Relaxed structures: CdSe/MgTe on Zn0.625Cd0.375Te(001)

Each layer is strained to the substrate's lattice, and an alloy is one quasirandom cell.

Bulk CdSe, strained in its (001) plane (CdSe), relaxed in r2SCAN+rVV10:
{"group": "I-4m2", "cell": {"a": 4.421, "c": 5.903}, "sites": [["Cd", "2d", 0, 0.5, 0.75], ["Se", "2b", 0, 0, 0.5]]}

Bulk MgTe, strained in its (001) plane (MgTe), relaxed in r2SCAN+rVV10:
{"group": "C2", "cell": {"a": 6.252, "b": 6.252, "c": 4.58, "beta": 133.05}, "sites": [["Mg", "2b", 0, 0.8749, 0.5], ["Te", "2a", 0, 0.1251, 0]]}

A superlattice of the two layers (6 Cd, 6 Mg, 6 Se and 6 Te atoms), relaxed in r2SCAN:
24
Lattice="4.4208 0 0 0 4.4208 0 0 0 37.7517" pbc="T T T"
Cd 0 0 0.709
Se 2.21 0 2.204
Cd 2.21 2.21 3.687
Se 0 2.21 5.169
Cd 0 0 6.649
Se 2.21 0 8.131
Cd 2.21 2.21 9.611
Se 0 2.21 11.095
Cd 0 0 12.576
Se 2.21 0 14.06
Cd 2.211 2.21 15.544
Se 0 2.211 17.044
Mg 0 0 18.398
Te 2.211 0 20.059
Mg 2.21 2.211 21.723
Te 0 2.21 23.396
Mg 0 0 25.064
Te 2.21 0 26.735
Mg 2.21 2.21 28.403
Te 0 2.21 30.073
Mg 0 0 31.74
Te 2.21 0 33.41
Mg 2.21 2.21 35.077
Te 0 2.21 36.732
